Relaxed surfaces of GaZn8Se2LiS8 (P21)

Miller indices refer to the conventional cell with roughly a = 7.7 Å, b = 5.4 Å, c = 19.3 Å, beta = 90.1°. A slab's termination, or an adsorbate's site, needn't be the most stable one. Unless it was free, the lattice is the bulk crystal's, which may come from another functional.

A (100) slab (4 Ga, 4 Li, 32 S, 8 Se and 32 Zn atoms), relaxed in r2SCAN:
80
Lattice="5.4435 0 0 0 19.2719 0 0 0 27.6152" pbc="T T F"
S 1.277 16.231 6.675
Se 1.454 1.01 6.837
S 1.342 4.891 7.015
S 1.385 8.679 7.04
S 1.385 12.471 6.994
Zn 0.422 18.136 7.286
Zn 0.262 3.013 7.545
Zn 0.26 14.384 7.465
Zn 0.282 6.811 7.594
Zn 0.312 10.594 7.589
Li 2.545 16.182 8.689
Ga 2.755 1.028 8.853
Zn 2.678 12.508 8.913
Se 4.051 18.254 8.913
S 3.95 2.949 8.979
Zn 2.583 4.926 8.984
Zn 2.655 8.683 8.98
S 4.024 14.392 8.992
S 4.017 6.767 9.084
S 4.018 10.579 9.065
S 1.272 16.313 10.826
Se 1.326 0.992 10.85
S 1.331 4.911 10.933
S 1.309 8.71 10.936
S 1.317 12.519 10.898
Zn 5.309 14.355 10.898
Ga 0.035 18.195 10.896
Li 5.303 3.101 10.969
Zn 5.409 6.787 11.011
Zn 5.389 10.616 10.975
Zn 2.801 1.137 12.831
Zn 2.629 4.914 12.845
Zn 2.662 8.704 12.837
Zn 2.64 12.487 12.813
S 4 14.403 12.828
Zn 2.551 16.206 12.781
Se 4.032 18.281 12.825
S 4.02 3.028 12.912
S 4.022 6.801 12.888
S 4.027 10.607 12.865
S 1.305 8.708 14.75
S 1.3 12.515 14.727
S 1.298 16.288 14.703
Se 1.31 1.035 14.79
Zn 5.273 3.11 14.834
S 1.278 4.913 14.787
Zn 5.362 6.829 14.802
Zn 5.384 10.612 14.778
Zn 5.35 14.402 14.77
Zn 0.079 18.179 14.784
Zn 2.667 8.7 16.64
Zn 2.687 12.529 16.605
Li 2.581 16.215 16.646
Ga 2.757 1.121 16.719
Zn 2.587 4.961 16.717
S 4.039 6.797 16.717
S 4.031 10.606 16.679
S 4.053 14.405 16.682
S 3.993 3.003 16.79
Se 4.048 18.324 16.765
S 1.296 8.737 18.55
S 1.295 12.549 18.531
S 1.302 4.924 18.624
Zn 5.377 10.633 18.636
Zn 5.305 14.39 18.632
S 1.229 16.367 18.636
Se 1.329 1.062 18.702
Zn 5.4 6.808 18.702
Ga 0.033 18.288 18.762
Li 5.266 3.134 18.927
Zn 3.034 8.722 20.027
Zn 3.004 12.505 20.021
Zn 2.982 4.932 20.15
Zn 2.984 16.303 20.07
Zn 3.144 1.18 20.329
S 4.107 6.845 20.621
S 4.106 10.637 20.575
S 4.064 14.425 20.6
Se 4.176 18.306 20.778
S 3.998 3.085 20.94

A (001) slab (4 Ga, 4 Li, 32 S, 8 Se and 32 Zn atoms), relaxed in r2SCAN with the first 48 atoms held:
80
Lattice="5.4435 0 0 0 7.7093 0 0 0 50.5996" pbc="T T F"
Zn 5.43 1.012 14.703
S 4.09 2.946 14.718
Zn 5.429 4.88 14.72
S 4.081 6.801 14.733
S 1.359 1.018 16.595
Zn 2.707 2.939 16.608
S 1.369 4.874 16.61
Zn 2.708 6.807 16.625
Zn 0.005 1.025 18.508
S 4.082 2.946 18.499
Zn 5.414 4.867 18.479
S 4.09 6.799 18.521
S 1.376 1.02 20.373
Zn 2.683 2.925 20.379
S 1.335 4.871 20.391
Zn 2.641 6.817 20.353
Li 5.368 1.001 22.183
Zn 5.339 4.843 22.198
S 4.074 2.94 22.268
S 4.016 6.766 22.319
Zn 2.871 2.913 24.169
Ga 2.817 6.744 24.223
Se 1.36 0.971 24.298
Se 1.354 4.831 24.289
Se 4.076 2.879 26.311
Se 4.081 6.738 26.302
Ga 0.095 0.965 26.377
Zn 0.15 4.796 26.43
S 1.294 0.944 28.281
S 1.352 4.769 28.331
Zn 2.618 2.866 28.402
Li 2.646 6.708 28.416
Zn 5.363 0.892 30.247
S 4.057 2.838 30.209
Zn 5.405 4.785 30.221
S 4.097 6.689 30.227
S 1.368 0.911 32.078
Zn 2.692 2.843 32.121
S 1.361 4.763 32.1
Zn 2.727 6.685 32.091
Zn 5.43 0.902 33.975
S 4.09 2.836 33.989
Zn 5.429 4.77 33.991
S 4.081 6.691 34.005
S 1.359 0.908 35.866
Zn 2.707 2.829 35.88
S 1.369 4.764 35.882
Zn 2.708 6.697 35.896
Se 4.146 6.844 6.675
Se 3.956 2.953 6.905
Ga 5.132 1.026 7.557
Zn 5.187 4.912 7.577
Li 2.736 6.795 8.917
S 1.321 1.032 9.054
Zn 2.637 2.98 9.063
S 1.372 4.886 9.083
S 4.062 2.945 10.921
S 4.079 6.798 10.904
Zn 5.374 0.99 11.022
Zn 5.417 4.902 10.977
S 1.381 1.017 12.826
Zn 2.704 2.954 12.835
S 1.369 4.874 12.841
Zn 2.741 6.791 12.799
Zn 0.019 0.918 37.801
S 4.091 2.835 37.759
Zn 5.426 4.756 37.765
S 4.103 6.692 37.774
Zn 2.696 2.807 39.622
Zn 2.652 6.719 39.578
S 1.357 0.911 39.695
S 1.34 4.764 39.678
S 4.094 2.823 41.516
Zn 5.358 4.729 41.536
S 4.043 6.677 41.546
Li 0.015 0.914 41.682
Zn 2.465 2.798 43.023
Ga 2.411 6.683 43.042
Se 1.234 4.756 43.695
Se 1.424 0.865 43.925
